Relaxed structures from a DFT study of the reaction AsH2* → AsH* + H* (decomposition of an adsorbed fragment; the group's H moves to a surface As atom that is three or more bonds from its site, and its As atom bonds to a surface As atom that is three or more bonds from its site) at two bonded surface atoms (Ga-AsH2 and As-H) on otherwise clean GaAs(110)

They can include metastable forms and reference structures, such as a clean host or a free molecule. Learned potentials proposed many of the starting structures, and made any amorphous part.

A slab (As31Ga30H15), relaxed in r2SCAN+rVV10 with the first 24 atoms held:
76
Lattice="11.9806 0 0 0 11.2954 0 0 0 25" pbc="T T F"
H 0 0.529 6.033
H 3.994 0.529 6.033
H 7.987 0.529 6.033
H 1.997 3.73 6
H 5.99 3.73 6
H 9.984 3.73 6
H 0 6.176 6.033
H 3.994 6.176 6.033
H 7.987 6.176 6.033
H 1.997 9.378 6
H 5.99 9.378 6
H 9.984 9.378 6
As 0 1.412 7.282
As 3.994 1.412 7.282
As 7.987 1.412 7.282
Ga 1.997 2.824 7.282
Ga 5.99 2.824 7.282
Ga 9.984 2.824 7.282
As 0 7.06 7.282
As 3.994 7.06 7.282
As 7.987 7.06 7.282
Ga 1.997 8.472 7.282
Ga 5.99 8.472 7.282
Ga 9.984 8.472 7.282
Ga 4.004 5.573 9.243
Ga 7.983 5.571 9.24
Ga 11.975 5.571 9.238
Ga 0 11.219 9.241
Ga 3.995 11.214 9.227
Ga 7.985 11.224 9.244
As 1.998 4.168 9.287
As 5.991 4.152 9.305
As 9.982 4.159 9.294
As 1.996 9.805 9.295
As 5.992 9.805 9.295
As 9.981 9.811 9.289
As 4 1.331 11.23
Ga 1.992 2.737 11.247
As 7.987 1.32 11.265
As 11.977 1.321 11.264
Ga 6.004 2.75 11.299
Ga 9.978 2.745 11.27
As 3.998 6.954 11.276
As 7.993 6.957 11.266
As 11.967 6.964 11.258
Ga 1.993 8.367 11.255
Ga 5.999 8.377 11.263
Ga 9.978 8.395 11.26
As 1.993 4.201 13.227
As 1.985 9.806 13.249
As 9.967 9.839 13.247
Ga 4 11.174 13.204
As 6.002 4.117 13.313
As 9.972 4.16 13.278
Ga 4.045 5.579 13.344
Ga 7.961 5.584 13.329
Ga 11.958 5.598 13.319
As 6.019 9.818 13.258
Ga 11.975 11.235 13.316
Ga 7.982 0.005 13.355
Ga 1.83 2.409 14.802
Ga 2.002 7.969 14.811
Ga 6.006 7.981 14.826
Ga 9.988 8.002 14.801
Ga 9.949 2.327 14.861
As 4.032 1.427 15.112
Ga 6.169 2.78 15.382
As 7.983 1.136 15.52
As 11.947 1.118 15.509
As 4.002 6.805 15.492
As 8.008 6.804 15.484
As 11.978 6.8 15.476
H 3.839 0.483 16.276
As 5.927 4.064 17.448
H 4.42 3.87 17.457
H 6.137 2.779 18.245

A slab (As31Ga30H15), relaxed in r2SCAN+rVV10 with the first 24 atoms held:
76
Lattice="11.9806 0 0 0 11.2954 0 0 0 25" pbc="T T F"
H 0 0.529 6.033
H 3.994 0.529 6.033
H 7.987 0.529 6.033
H 1.997 3.73 6
H 5.99 3.73 6
H 9.984 3.73 6
H 0 6.176 6.033
H 3.994 6.176 6.033
H 7.987 6.176 6.033
H 1.997 9.378 6
H 5.99 9.378 6
H 9.984 9.378 6
As 0 1.412 7.282
As 3.994 1.412 7.282
As 7.987 1.412 7.282
Ga 1.997 2.824 7.282
Ga 5.99 2.824 7.282
Ga 9.984 2.824 7.282
As 0 7.06 7.282
As 3.994 7.06 7.282
As 7.987 7.06 7.282
Ga 1.997 8.472 7.282
Ga 5.99 8.472 7.282
Ga 9.984 8.472 7.282
Ga 0 5.571 9.235
Ga 4.002 5.572 9.242
Ga 0 11.217 9.243
Ga 3.999 11.214 9.23
Ga 7.984 11.215 9.227
As 2 4.167 9.283
As 5.991 4.152 9.31
As 9.981 4.164 9.29
Ga 7.98 5.576 9.25
As 2 9.808 9.294
As 5.991 9.797 9.301
As 9.982 9.808 9.292
As 3.999 1.328 11.234
As 7.98 1.327 11.231
Ga 1.998 2.744 11.247
As 0.003 6.971 11.247
As 0.004 1.328 11.264
Ga 9.985 2.74 11.259
Ga 5.988 2.757 11.313
As 3.988 6.945 11.279
As 7.994 6.951 11.29
Ga 2.001 8.385 11.266
Ga 5.986 8.358 11.266
Ga 9.987 8.382 11.259
As 1.993 4.195 13.229
As 9.982 4.196 13.238
Ga 3.995 11.218 13.242
Ga 7.982 11.157 13.193
As 5.994 4.104 13.348
Ga 11.978 5.62 13.31
As 1.99 9.826 13.266
As 5.974 9.779 13.273
As 10.008 9.815 13.254
Ga 0.001 11.262 13.326
Ga 4.041 5.577 13.354
Ga 7.935 5.586 13.369
Ga 1.883 2.401 14.807
Ga 10.124 2.422 14.835
Ga 5.993 7.931 14.847
Ga 1.989 7.971 14.812
Ga 9.951 7.97 14.819
As 7.972 1.373 15.113
As 4.078 1.469 15.168
As 3.971 6.791 15.507
As 7.987 6.761 15.548
As 11.971 6.795 15.47
As 0.014 1.128 15.552
Ga 6.127 3.018 15.599
H 8.206 0.448 16.283
H 3.816 0.514 16.313
H 5.45 4.927 17.5
As 6.607 3.943 17.645

A slab (As31Ga30H15), relaxed in r2SCAN+rVV10 with the first 24 atoms held:
76
Lattice="11.9806 0 0 0 11.2954 0 0 0 25" pbc="T T F"
H 0 0.529 6.033
H 3.994 0.529 6.033
H 7.987 0.529 6.033
H 1.997 3.73 6
H 5.99 3.73 6
H 9.984 3.73 6
H 0 6.176 6.033
H 3.994 6.176 6.033
H 7.987 6.176 6.033
H 1.997 9.378 6
H 5.99 9.378 6
H 9.984 9.378 6
As 0 1.412 7.282
As 3.994 1.412 7.282
As 7.987 1.412 7.282
Ga 1.997 2.824 7.282
Ga 5.99 2.824 7.282
Ga 9.984 2.824 7.282
As 0 7.06 7.282
As 3.994 7.06 7.282
As 7.987 7.06 7.282
Ga 1.997 8.472 7.282
Ga 5.99 8.472 7.282
Ga 9.984 8.472 7.282
Ga 3.994 5.576 9.241
Ga 8 5.579 9.249
Ga 11.969 5.583 9.249
Ga -0.001 11.216 9.242
Ga 3.998 11.201 9.217
Ga 7.981 11.214 9.237
As 1.99 4.17 9.285
As 5.993 4.172 9.282
As 9.987 4.153 9.3
As 1.994 9.8 9.3
As 5.995 9.793 9.302
As 9.982 9.81 9.298
As 3.989 1.321 11.22
Ga 1.982 2.732 11.237
Ga 5.992 2.734 11.231
As 7.981 1.329 11.254
As 11.977 1.305 11.277
Ga 9.986 2.742 11.282
As 4.005 6.963 11.259
As 8.011 6.956 11.28
As 11.958 6.976 11.274
Ga 1.994 8.365 11.268
Ga 6.013 8.37 11.279
Ga 9.971 8.427 11.299
Ga 4.033 11.081 13.132
As 2.021 4.234 13.184
As 6.024 4.193 13.188
As 9.979 4.154 13.292
Ga 11.962 5.603 13.334
As 5.996 9.7 13.303
As 1.988 9.765 13.288
As 9.929 9.869 13.317
Ga 0.01 11.21 13.33
Ga 7.851 11.268 13.304
Ga 4.043 5.659 13.361
Ga 7.993 5.654 13.395
Ga 10.151 2.299 14.826
Ga 1.883 2.47 14.758
Ga 2.029 7.91 14.872
Ga 9.939 7.987 14.865
As 4.036 1.369 15.045
Ga 5.989 2.786 15.106
Ga 5.982 8.304 15.359
As 0.124 1.113 15.536
As 4.034 6.771 15.508
As 7.957 6.815 15.523
As 11.958 6.793 15.485
As 8.343 0.901 15.598
H 3.972 0.545 16.304
H 5.952 9.332 16.538
As 7.411 2.795 16.971
H 6.503 1.819 17.713
